Relaxed structures from a DFT study of SiF2 adsorbed on fluorinated α-Al2O3(0001), with 15.3 bridging F per nm²

They can include metastable forms and reference structures, such as a clean host or a free molecule. Learned potentials proposed many of the starting structures, and made any amorphous part.

A slab (Al42F44O42Si), relaxed in r2SCAN+rVV10 with the first 28 atoms held:
129
Lattice="12.5758 0 0 -6.2879 10.891 0 0 0 23" pbc="T T F"
F 10.91 0.639 5
F 1.387 1.123 5.001
F 3.873 1.349 5.001
F 6.419 2.195 5.001
F 9.472 2.679 5
F -0.618 2.905 5
F 1.928 3.751 5
F 4.981 4.235 5
F 7.466 4.461 5
F -2.563 5.307 5
F 0.489 5.791 5
F 2.975 6.017 5
F 5.521 6.863 5
F -4.002 7.347 5
F -1.516 7.573 5
F 1.03 8.419 5.001
F 4.082 8.903 5
F 6.568 9.129 5
F -3.462 9.975 5
F -0.409 10.459 5
F 2.077 10.684 5
Al 5.391 1.038 5.824
Al 0.899 2.593 5.824
Al 8.984 4.149 5.824
Al 4.492 5.705 5.824
Al 0.001 7.261 5.824
Al -4.49 8.817 5.824
Al 3.594 10.373 5.824
Al 2.695 0.519 6.153
Al 10.781 2.075 6.152
Al 6.289 3.631 6.152
Al 1.797 5.186 6.152
Al -2.694 6.742 6.152
Al 5.391 8.298 6.152
Al 0.899 9.854 6.152
O 4.28 0.076 7.066
O 6.779 0.557 7.066
O 9.605 0.924 7.065
O -0.212 1.631 7.066
O 2.287 2.112 7.066
O 5.113 2.48 7.066
O 7.873 3.188 7.065
O 10.371 3.668 7.066
O 0.622 4.036 7.065
O 3.382 4.744 7.066
O 5.88 5.224 7.066
O 8.706 5.591 7.066
O -1.11 6.3 7.066
O 1.389 6.78 7.067
O 4.215 7.148 7.066
O 6.975 7.855 7.065
O -3.102 8.335 7.066
O -0.276 8.704 7.067
O 2.483 9.411 7.066
O 4.982 9.891 7.066
O -4.767 10.259 7.066
Al 0.002 0 7.884
Al 8.086 1.557 7.88
Al 3.593 3.112 7.882
Al -0.897 4.668 7.882
Al 7.187 6.224 7.882
Al 2.697 7.78 7.883
Al -1.797 9.335 7.881
Al 5.389 1.04 8.425
Al 0.898 2.592 8.427
Al 8.984 4.15 8.427
Al 4.493 5.705 8.427
Al 0.001 7.26 8.427
Al -4.491 8.816 8.427
Al 3.596 10.372 8.426
O 8.361 0.112 9.242
O 11.188 0.482 9.243
O 1.112 0.961 9.244
O 3.87 1.668 9.244
O 6.697 2.038 9.244
O 9.197 2.517 9.242
O -0.622 3.224 9.243
O 2.205 3.594 9.243
O 4.706 4.073 9.243
O 7.464 4.779 9.243
O -2.286 5.15 9.243
O 0.214 5.628 9.243
O 2.972 6.335 9.243
O 5.8 6.706 9.242
O 8.3 7.184 9.243
O -1.518 7.893 9.245
O 1.308 8.263 9.247
O 3.805 8.741 9.245
O 6.566 9.448 9.242
O -3.183 9.817 9.243
O -0.685 10.298 9.242
Al 0.895 9.857 10.148
Al 2.695 0.519 10.166
Al 10.781 2.074 10.167
Al 6.288 3.631 10.166
Al 1.796 5.185 10.166
Al -2.693 6.742 10.165
Al 5.393 8.298 10.166
Al 0 -0.001 10.482
Al 8.086 1.559 10.475
Al 3.593 3.112 10.479
Al -0.898 4.667 10.478
Al 7.188 6.223 10.478
Al 2.7 7.771 10.482
Al -1.797 9.335 10.478
F 7.063 0.398 11.313
F 9.598 1.242 11.31
F -0.485 1.47 11.312
F 2.566 1.956 11.313
F 5.109 2.798 11.312
F 7.599 3.024 11.313
F -1.929 3.512 11.311
F 0.616 4.352 11.312
F 3.107 4.581 11.312
F 6.159 5.068 11.312
F 8.703 5.909 11.312
F -1.383 6.136 11.312
F 1.66 6.625 11.308
F 4.216 7.46 11.307
F 6.705 7.692 11.31
F -2.822 8.18 11.314
F -0.276 9.026 11.311
F 2.211 9.254 11.315
F 5.259 9.733 11.308
F -4.771 10.577 11.312
F -2.28 10.804 11.312
F 2.676 8.017 13.809
F 3.613 10.293 13.775
Si 2.247 9.532 14.118

A slab (Al42F44O42Si), relaxed in r2SCAN+rVV10 with the first 28 atoms held:
129
Lattice="12.5758 0 0 -6.2879 10.891 0 0 0 23" pbc="T T F"
F 10.91 0.639 5
F 1.387 1.123 5.001
F 3.873 1.349 5.001
F 6.419 2.195 5.001
F 9.472 2.679 5
F -0.618 2.905 5
F 1.928 3.751 5
F 4.981 4.235 5
F 7.466 4.461 5
F -2.563 5.307 5
F 0.489 5.791 5
F 2.975 6.017 5
F 5.521 6.863 5
F -4.002 7.347 5
F -1.516 7.573 5
F 1.03 8.419 5.001
F 4.082 8.903 5
F 6.568 9.129 5
F -3.462 9.975 5
F -0.409 10.459 5
F 2.077 10.684 5
Al 5.391 1.038 5.824
Al 0.899 2.593 5.824
Al 8.984 4.149 5.824
Al 4.492 5.705 5.824
Al 0.001 7.261 5.824
Al -4.49 8.817 5.824
Al 3.594 10.373 5.824
Al 2.696 0.519 6.153
Al 10.78 2.075 6.152
Al 6.288 3.631 6.152
Al 1.798 5.186 6.152
Al -2.694 6.743 6.152
Al 5.39 8.298 6.152
Al 0.899 9.854 6.152
O 4.28 0.076 7.066
O 6.779 0.556 7.066
O 9.605 0.925 7.066
O -0.212 1.632 7.066
O 2.287 2.112 7.066
O 5.114 2.48 7.066
O 7.873 3.188 7.065
O 10.371 3.668 7.065
O 0.622 4.035 7.065
O 3.382 4.743 7.066
O 5.88 5.224 7.066
O 8.706 5.592 7.066
O -1.11 6.3 7.065
O 1.388 6.78 7.066
O 4.215 7.147 7.065
O 6.975 7.856 7.065
O -3.103 8.335 7.065
O -0.276 8.703 7.066
O 2.483 9.412 7.066
O 4.982 9.892 7.066
O -4.767 10.259 7.066
Al 0.002 0 7.882
Al 8.085 1.556 7.88
Al 3.595 3.112 7.883
Al -0.897 4.668 7.879
Al 7.186 6.224 7.881
Al 2.696 7.779 7.881
Al -1.796 9.335 7.881
Al 5.39 1.037 8.426
Al 0.901 2.593 8.425
Al 8.982 4.152 8.424
Al 4.491 5.704 8.426
Al 0.001 7.261 8.425
Al -4.49 8.816 8.426
Al 3.594 10.371 8.426
O 8.363 0.114 9.243
O 11.19 0.483 9.245
O 1.111 0.961 9.243
O 3.871 1.669 9.241
O 6.698 2.038 9.242
O 9.196 2.519 9.24
O -0.622 3.224 9.239
O 2.205 3.594 9.242
O 4.705 4.073 9.242
O 7.463 4.78 9.242
O -2.286 5.149 9.242
O 0.214 5.628 9.24
O 2.971 6.336 9.241
O 5.798 6.705 9.241
O 8.299 7.184 9.241
O -1.519 7.891 9.242
O 1.308 8.262 9.241
O 3.807 8.739 9.241
O 6.565 9.447 9.241
O -3.182 9.817 9.24
O -0.683 10.296 9.242
Al 10.776 2.077 10.146
Al 2.697 0.519 10.164
Al 6.288 3.631 10.163
Al 1.798 5.185 10.164
Al -2.695 6.743 10.163
Al 5.389 8.296 10.163
Al 0.9 9.853 10.163
Al 8.084 1.556 10.476
Al 3.593 3.111 10.48
Al -0.897 4.671 10.473
Al 7.186 6.224 10.477
Al 2.695 7.778 10.476
Al -1.795 9.335 10.477
Al -6.283 10.883 10.479
F 7.059 0.401 11.312
F 9.605 1.246 11.308
F -0.483 1.474 11.312
F 2.564 1.954 11.307
F 5.11 2.797 11.31
F 7.601 3.025 11.31
F -1.92 3.509 11.311
F 0.615 4.353 11.308
F 3.108 4.581 11.31
F 6.158 5.068 11.31
F 8.701 5.91 11.31
F -1.384 6.135 11.311
F 1.664 6.624 11.309
F 4.209 7.463 11.309
F 6.7 7.693 11.309
F -2.824 8.18 11.31
F -0.28 9.021 11.31
F 2.211 9.248 11.31
F 5.253 9.736 11.305
F -4.767 10.572 11.305
F -2.278 10.804 11.309
F -0.026 0.228 13.813
F 0.923 2.498 13.777
Si -0.444 1.745 14.131
